Relaxed structures from a DFT study of randomly placed interstitial O atoms in Mo (Im-3m); 6.0 per 100 lattice sites

They can include metastable forms, forms that only their symmetry keeps from distorting, and reference structures, such as a clean host or a free molecule. Many lattices were held, and may come from another functional. Learned potentials proposed many of the starting structures, and made any amorphous part.

A periodic cell (200 Mo and 12 O atoms), relaxed in PBEsol with the lattice free:
212
Lattice="-3.1582 -6.301 -12.6203 3.1533 -12.6049 6.313 -14.2225 -1.5821 4.7386" pbc="T T T"
Mo -4.735 -7.683 -11.151
O -4.78 -9.041 -9.657
Mo -2.847 -9.503 -9.499
Mo -6.393 -6.256 -9.451
Mo -3.166 -6.246 -9.505
Mo -6.687 -9.499 -9.346
Mo -1.562 -14.18 -7.953
Mo -4.757 -11.065 -7.87
Mo -1.549 -11.036 -7.927
Mo -14.221 -7.889 -7.891
Mo -11.081 -7.85 -7.851
Mo -4.833 -7.841 -7.892
Mo -4.801 -4.72 -7.928
Mo -7.96 -11.021 -7.839
Mo -7.973 -7.843 -7.827
Mo -3.138 -15.762 -6.372
Mo -3.165 -12.586 -6.417
Mo -15.77 -9.424 -6.41
Mo -6.354 -15.751 -6.32
Mo -6.321 -12.582 -6.327
Mo -12.634 -12.52 -6.284
Mo -3.215 -9.475 -6.323
Mo -12.632 -9.411 -6.32
Mo -9.493 -9.419 -6.255
Mo -6.354 -9.445 -6.306
Mo -12.651 -6.288 -6.305
Mo -9.501 -6.292 -6.266
Mo -6.362 -6.314 -6.3
Mo -3.361 -6.24 -6.322
O -1.992 -7.725 -6.224
Mo -9.423 -12.586 -5.92
Mo -4.742 -14.186 -5.117
Mo -1.586 -14.191 -4.812
Mo -1.604 -11.067 -4.797
Mo -14.117 -11.002 -4.759
Mo -4.742 -11.011 -4.792
Mo -14.232 -7.855 -4.797
Mo -7.886 -17.281 -4.653
Mo -4.755 -17.309 -4.721
Mo -1.605 -17.277 -4.746
Mo -7.862 -14.15 -4.662
Mo -14.203 -14.14 -4.749
Mo -11.042 -14.053 -4.662
Mo -7.859 -11.016 -4.655
Mo -11.054 -10.948 -4.679
Mo -11.044 -7.854 -4.726
Mo -7.891 -7.879 -4.709
Mo -4.78 -7.886 -4.684
Mo -7.907 -4.74 -4.699
Mo -4.778 -4.737 -4.709
Mo -1.67 -4.689 -4.704
Mo -1.513 -7.948 -4.318
Mo -15.759 -9.46 -3.437
Mo -3.135 -12.6 -3.288
Mo -3.163 -15.765 -3.19
Mo -0.023 -15.779 -3.202
O -4.657 -14.056 -3.163
Mo -0.027 -12.72 -3.199
Mo -3.204 -9.511 -3.163
Mo -12.645 -9.413 -3.179
Mo -15.859 -6.321 -3.216
Mo -12.653 -6.275 -3.193
Mo -6.32 -6.318 -3.168
Mo -9.474 -18.883 -3.091
Mo -6.355 -18.888 -3.083
Mo -6.346 -15.772 -3.098
Mo -12.654 -15.699 -3.134
Mo -9.421 -15.673 -3.054
Mo -12.653 -12.56 -3.122
Mo -6.271 -12.587 -3.144
Mo -9.429 -9.459 -3.115
Mo -6.317 -9.465 -3.137
Mo -9.468 -6.3 -3.148
Mo -3.201 -6.271 -3.125
Mo -6.321 -3.182 -3.087
Mo -3.188 -3.143 -3.125
Mo -9.472 -12.572 -3
O -0.204 -7.894 -2.671
O -12.717 -7.712 -1.701
Mo -14.211 -17.336 -1.62
Mo -14.245 -14.203 -1.604
Mo -11.082 -14.165 -1.558
Mo -1.59 -14.237 -1.61
Mo -14.184 -11.074 -1.593
Mo -1.581 -11.067 -1.634
Mo -11.071 -10.986 -1.557
Mo -7.861 -11.039 -1.56
Mo -4.729 -11.004 -1.603
Mo -7.8 -7.913 -1.569
Mo -4.743 -7.89 -1.572
Mo -14.366 -4.786 -1.622
Mo -7.847 -4.764 -1.582
Mo -11.04 -4.749 -1.616
Mo -4.73 -4.742 -1.574
Mo -1.617 -1.54 -1.583
Mo -11.067 -17.297 -1.55
Mo -7.908 -17.319 -1.524
Mo -4.781 -17.343 -1.541
Mo -7.891 -14.209 -1.51
Mo -14.651 -7.95 -1.526
Mo -10.749 -7.9 -1.539
Mo -1.602 -4.676 -1.542
Mo -1.761 -7.917 -1.416
Mo -4.77 -14.306 -1.224
Mo -3.068 -12.587 -0.344
Mo -6.273 -6.325 -0.093
Mo -12.663 -18.886 -0.045
Mo -12.68 -15.775 -0.028
Mo -9.523 -15.775 0.044
Mo -3.164 -15.82 0.045
Mo -0.068 -15.786 -0.014
O -7.891 -12.759 0.017
Mo -12.736 -12.673 -0.031
Mo -0.014 -12.656 -0.036
Mo -12.591 -9.537 -0.013
Mo -9.445 -9.48 0.049
Mo -6.279 -9.478 0.038
Mo -3.177 -9.532 0.014
Mo 0.008 -9.534 0.032
Mo -12.698 -6.344 -0.035
Mo -9.4 -6.348 -0.006
Mo -3.144 -6.274 0.018
Mo 0.075 -6.26 -0.003
Mo -9.128 -3.159 0.008
Mo -6.223 -3.149 0.026
Mo -3.186 -3.1 -0.006
Mo 0.029 -3.107 -0.025
Mo -6.32 -15.804 0.106
Mo -9.836 -12.576 0.09
Mo -5.96 -12.557 0.114
O -11.079 -3.492 0.115
O -1.446 -6.252 1.424
Mo -14.179 -11.367 1.533
Mo -4.709 -7.907 1.546
Mo -11.092 -17.349 1.562
Mo -7.931 -17.335 1.6
Mo -1.598 -14.268 1.604
Mo -11.122 -14.231 1.597
Mo -7.915 -14.217 1.609
Mo 1.416 -14.203 1.565
O -3.018 -12.781 1.608
Mo -1.573 -11.168 1.588
Mo 1.538 -11.078 1.567
Mo -11.132 -11.031 1.583
Mo -1.587 -8.219 1.586
Mo -11.043 -7.92 1.573
Mo -7.883 -7.923 1.556
Mo -14.186 -7.574 1.582
Mo -11.055 -4.88 1.615
Mo -7.884 -4.75 1.578
Mo -14.286 -4.677 1.601
Mo -4.771 -4.711 1.554
Mo -1.648 -4.323 1.643
Mo -7.881 -1.563 1.633
Mo -4.773 -1.525 1.603
Mo -4.732 -14.215 1.734
Mo -7.92 -11.032 1.679
Mo -4.738 -10.993 1.674
Mo -6.278 -6.365 2.822
Mo -12.714 -15.827 3.114
Mo 0.029 -9.494 3.139
Mo -9.486 -6.324 3.13
Mo 0.052 -6.304 3.094
Mo -12.687 -3.167 3.142
Mo -9.52 -15.8 3.151
Mo -6.336 -15.764 3.194
Mo -12.659 -12.661 3.15
Mo -9.506 -12.63 3.187
Mo -6.343 -12.603 3.249
Mo -0.01 -12.602 3.205
Mo -9.467 -9.469 3.18
Mo -6.336 -9.501 3.177
Mo -3.188 -9.48 3.224
Mo -12.604 -9.45 3.178
Mo -12.615 -6.287 3.152
Mo -3.226 -6.323 3.185
Mo -9.476 -3.156 3.183
Mo -6.411 -3.134 3.157
Mo -3.193 -12.561 3.548
Mo -1.568 -7.868 4.594
Mo -11.181 -14.253 4.677
Mo -7.921 -14.186 4.665
Mo -11.127 -11.022 4.676
Mo 1.595 -11.005 4.714
Mo -11.057 -7.862 4.702
Mo -4.692 -7.888 4.723
Mo -7.909 -7.839 4.737
Mo -11.04 -4.723 4.72
Mo -4.739 -14.169 4.82
Mo -1.592 -14.179 4.774
Mo -7.93 -11.033 4.797
Mo -4.8 -11.022 4.848
Mo -1.578 -10.999 4.771
O -6.537 -6.179 4.758
Mo -7.946 -4.664 4.753
Mo -9.881 -15.89 6.234
Mo -9.673 -13.01 6.169
Mo -6.295 -12.622 6.346
Mo -0.025 -12.567 6.332
Mo -12.61 -9.488 6.287
Mo -9.479 -9.181 6.279
Mo -12.566 -6.295 6.273
Mo -6.297 -9.358 6.36
Mo -3.172 -12.581 6.464
O -9.186 -11.126 6.607
Mo -7.977 -14.552 7.793
Mo -11.051 -11.038 7.843
Mo -11.154 -14.206 7.893
Mo -7.765 -10.662 7.997
O -7.813 -12.629 8.115
Mo -9.485 -12.628 9.479
Mo -11.076 -14.138 11.007

A periodic cell (200 Mo and 12 O atoms), relaxed in PBEsol with the lattice free:
212
Lattice="0.0184 -6.2911 -12.5501 -12.7057 -6.2757 3.1483 -6.3793 12.6128 -6.2814" pbc="T T T"
Mo -8.013 4.706 -17.208
Mo -12.75 0.079 -15.661
Mo -12.744 3.225 -15.656
Mo -6.329 3.162 -15.687
Mo -6.396 6.257 -15.667
Mo -15.589 0.029 -15.62
Mo -9.898 0.15 -15.571
O -7.935 0.182 -15.588
Mo -9.587 3.195 -15.65
Mo -17.494 -1.587 -14.058
Mo -14.294 -1.555 -14.074
Mo -4.688 -1.582 -14.149
Mo -11.169 -1.545 -14.08
Mo -7.914 -1.538 -14.147
Mo -17.511 1.592 -14.082
Mo -14.3 1.631 -14.08
Mo -7.975 1.614 -14.099
Mo -4.745 1.573 -14.119
Mo -11.196 1.669 -14.067
Mo -7.96 4.711 -14.096
Mo -4.784 4.712 -14.11
Mo -11.149 4.77 -14.079
Mo -6.362 -3.09 -12.918
Mo -9.503 -3.111 -12.581
Mo -12.722 0.01 -12.564
Mo -9.524 0.017 -12.555
Mo -6.318 0.008 -12.556
Mo -6.363 3.134 -12.553
Mo -15.771 -6.257 -12.505
Mo -3.268 -6.278 -12.504
Mo -0.362 -6.326 -12.471
Mo -9.502 -6.22 -12.47
Mo -6.314 -6.242 -12.533
Mo -3.175 -3.164 -12.547
Mo -15.903 -3.117 -12.54
Mo -12.707 -3.144 -12.506
Mo -15.899 0.006 -12.537
Mo -3.163 -0.032 -12.511
Mo -15.911 3.138 -12.548
Mo -12.728 3.187 -12.54
Mo -9.532 3.199 -12.533
Mo -9.55 6.299 -12.516
Mo -6.399 6.274 -12.544
Mo -6.362 9.404 -12.541
Mo -12.706 -6.256 -12.396
Mo -11.083 -4.72 -10.951
Mo -7.963 -4.722 -10.967
O -6.32 -3.155 -10.955
Mo -1.609 -1.666 -10.972
Mo -14.312 -1.601 -11.006
Mo -11.059 -1.622 -11.023
Mo -7.933 -1.563 -10.997
Mo -4.75 -1.589 -10.96
Mo -17.495 1.529 -10.969
Mo -4.79 1.543 -10.975
Mo -14.335 1.591 -11.021
Mo -11.085 1.572 -11.029
Mo -7.933 1.571 -11.013
Mo -7.967 4.726 -10.98
Mo -4.815 4.697 -10.979
Mo -14.329 4.757 -10.987
Mo -11.121 4.751 -10.985
Mo -7.94 7.863 -10.958
Mo -14.281 -7.871 -10.936
Mo -11.109 -7.86 -10.918
Mo -7.914 -7.83 -10.948
Mo -4.762 -7.837 -10.933
Mo -14.27 -4.713 -10.944
Mo -4.764 -4.717 -10.939
Mo -1.653 -4.743 -10.929
Mo -12.522 -0.086 -9.617
Mo -9.471 -0.013 -9.488
Mo -12.689 2.859 -9.477
Mo -9.537 3.172 -9.451
Mo -12.721 -9.448 -9.366
Mo -9.504 -9.413 -9.373
Mo -12.698 -6.315 -9.35
Mo -9.524 -6.29 -9.378
Mo -6.357 -6.285 -9.355
Mo -3.193 -6.304 -9.372
Mo -15.945 -3.203 -9.433
Mo -12.701 -3.19 -9.426
Mo -9.524 -3.176 -9.389
Mo -3.171 -3.173 -9.352
Mo -16.011 0.002 -9.422
Mo -6.324 0 -9.394
Mo -3.18 -0.039 -9.402
Mo -6.384 3.134 -9.44
Mo -3.191 3.093 -9.421
Mo -15.951 3.176 -9.424
O -12.855 4.805 -9.414
Mo -9.536 6.341 -9.396
Mo -6.381 6.293 -9.421
Mo -12.699 6.755 -9.369
Mo -6.36 9.437 -9.39
Mo -6.351 -3.142 -8.992
O -14.105 0.038 -8.376
Mo -14.363 -4.839 -7.87
Mo -14.449 -1.846 -7.891
Mo -11.068 -1.578 -7.926
Mo -4.755 1.515 -7.859
Mo -11.101 1.631 -7.903
Mo -7.98 1.559 -7.912
Mo -7.973 4.756 -7.894
Mo -4.773 4.756 -7.872
Mo -11.104 -7.917 -7.823
Mo -7.928 -7.854 -7.819
Mo -1.57 -4.773 -7.816
Mo -11.119 -4.733 -7.821
Mo -7.959 -4.715 -7.759
Mo -4.752 -4.736 -7.769
Mo -7.984 -1.557 -7.819
Mo -4.708 -1.568 -7.795
Mo -1.563 -1.643 -7.815
Mo -17.521 1.595 -7.831
Mo -14.452 1.916 -7.839
Mo -17.471 4.742 -7.812
Mo -11.128 4.79 -7.836
Mo -14.33 4.853 -7.83
Mo -7.963 7.881 -7.811
Mo -4.801 7.89 -7.843
Mo -11.099 7.963 -7.796
Mo -12.844 0.132 -6.719
Mo -12.831 -2.78 -6.416
Mo -9.585 0.099 -6.37
Mo -6.679 3.095 -6.354
Mo -9.663 3.212 -6.371
O -4.722 3.206 -6.357
Mo -12.693 -9.561 -6.259
Mo -12.717 -6.605 -6.279
Mo -9.485 -6.376 -6.254
Mo -9.555 -3.113 -6.287
Mo -6.362 0.032 -6.307
Mo -3.057 0.001 -6.288
Mo -2.767 3.105 -6.305
Mo -12.802 3.245 -6.323
Mo -15.896 6.335 -6.252
Mo -9.555 6.315 -6.286
Mo -6.334 6.35 -6.333
Mo -12.753 6.396 -6.256
Mo -6.397 9.445 -6.253
Mo -6.336 -6.247 -6.228
Mo -3.112 -3.177 -6.246
Mo -16.002 0.029 -6.243
Mo -15.967 3.216 -6.246
Mo -9.534 9.462 -6.225
Mo -6.355 -3.119 -6.115
O -12.416 -4.663 -5.979
Mo -11.314 -1.152 -4.856
Mo -8.345 -1.442 -4.756
O -12.622 0.429 -4.784
Mo -7.588 4.65 -4.826
Mo -11.096 -7.99 -4.675
Mo -14.214 -4.753 -4.727
Mo -7.97 -4.679 -4.673
Mo -4.684 -4.68 -4.682
O -6.375 -1.558 -4.695
Mo -4.382 -1.555 -4.702
Mo -1.463 -1.602 -4.673
Mo -14.366 -1.538 -4.72
Mo -8.025 1.603 -4.731
Mo -4.687 1.56 -4.712
Mo -14.384 1.662 -4.715
Mo -11.077 1.744 -4.729
Mo -4.63 4.734 -4.743
Mo -17.519 4.761 -4.686
Mo -14.397 4.768 -4.703
Mo -11.453 4.77 -4.718
Mo -7.924 7.912 -4.695
Mo -4.732 7.884 -4.734
Mo -14.338 7.961 -4.701
Mo -11.196 7.955 -4.69
Mo -10.971 -5.046 -4.588
O -11.069 -3.075 -4.468
O -9.505 5.048 -4.487
Mo -6.293 3.122 -3.261
O -17.537 6.387 -3.323
Mo -6.3 0.092 -3.174
Mo -9.547 3.242 -3.155
Mo -6.003 6.253 -3.222
Mo -12.652 -6.36 -3.071
Mo -9.486 -6.304 -3.053
Mo -9.526 -3.124 -3.082
Mo -3.109 -3.144 -3.098
Mo -6.316 -2.975 -3.12
Mo -3.135 0.017 -3.115
Mo -15.866 0.059 -3.128
Mo -9.566 0.157 -3.093
Mo -3.132 3.137 -3.135
Mo -15.911 3.187 -3.129
Mo -12.777 3.226 -3.093
Mo -12.591 -3.104 -3.037
Mo -12.778 0.073 -2.819
O -9.536 -1.431 -1.706
Mo -7.945 1.616 -1.62
Mo -4.748 1.572 -1.604
Mo -11.104 -4.752 -1.491
Mo -14.215 -4.736 -1.534
Mo -7.928 -4.62 -1.516
Mo -1.578 -1.605 -1.544
Mo -14.341 -1.534 -1.498
Mo -7.602 -1.53 -1.499
Mo -4.64 -1.547 -1.533
Mo -14.331 1.622 -1.509
Mo -1.615 1.559 -1.538
Mo -11.139 1.66 -1.532
Mo -11.46 -1.539 -1.425
Mo -12.721 -6.299 0.036
Mo -6.31 -3.083 0.046
Mo -12.725 -3.168 0.085
Mo -9.542 -3.133 0.075
Mo -11.104 -4.666 1.57
